Relaxed point defects in TlLaS2 (R-3m)

Each is one defect in a periodic cell, named by the atoms that it adds and removes. Nearby atoms may have rearranged, and its site needn't be the most stable one. Unless it was free, the lattice is the bulk crystal's, which may come from another functional.

One S vacancy (La16S31Tl16), relaxed in r2SCANh:
63
Lattice="8.5484 -4.9354 -7.4323 0 9.8708 -7.4323 8.5484 4.9354 7.4323" pbc="T T T"
S 8.548 2.481 -12.711
S 6.422 6.163 -12.711
S 10.674 6.163 -12.711
La 8.548 0.004 -11.147
La 4.278 7.401 -11.147
La 12.819 7.401 -11.147
Tl 8.548 2.655 -7.638
Tl 6.574 6.075 -7.638
Tl 10.523 6.075 -7.638
Tl 6.434 -1.16 -7.435
Tl 10.663 -1.16 -7.435
Tl 4.293 2.479 -7.403
Tl 12.803 2.479 -7.403
Tl 2.212 6.152 -7.435
Tl 14.884 6.152 -7.435
Tl 4.327 9.814 -7.435
Tl 8.548 9.849 -7.403
Tl 12.77 9.814 -7.435
S 6.409 3.7 -5.272
S 10.688 3.7 -5.272
S 8.548 7.406 -5.272
S 4.279 0.01 -5.246
S 12.818 0.01 -5.246
S 8.548 0.051 -5.179
S 2.148 3.701 -5.246
S 14.949 3.701 -5.246
S 4.318 7.378 -5.179
S 12.779 7.378 -5.179
S 6.417 11.096 -5.246
S 10.68 11.096 -5.246
La 8.548 -2.39 -3.825
La 2.204 8.598 -3.825
La 14.892 8.598 -3.825
La 2.14 1.236 -3.697
La 14.956 1.236 -3.697
La 6.412 1.255 -3.68
La 10.685 1.255 -3.68
La 4.293 4.925 -3.68
La 8.548 4.935 -3.735
La 12.804 4.925 -3.68
La 6.429 8.626 -3.68
La 10.668 8.626 -3.68
La 8.548 12.335 -3.697
S 6.442 -1.255 -2.191
S 10.655 -1.255 -2.191
S 2.134 6.206 -2.191
S 14.963 6.206 -2.191
S 4.241 9.855 -2.191
S 12.856 9.855 -2.191
S 4.26 2.46 -2.119
S 8.548 2.49 -2.137
S 12.836 2.46 -2.119
S 6.43 6.158 -2.137
S 10.666 6.158 -2.137
S 8.548 9.887 -2.119
Tl 6.419 3.706 0.021
Tl 10.678 3.706 0.021
Tl 8.548 7.394 0.021
S 8.548 4.935 2.193
S 6.398 3.694 5.281
S 10.699 3.694 5.281
S 8.548 7.419 5.281
Tl 8.548 4.935 7.398
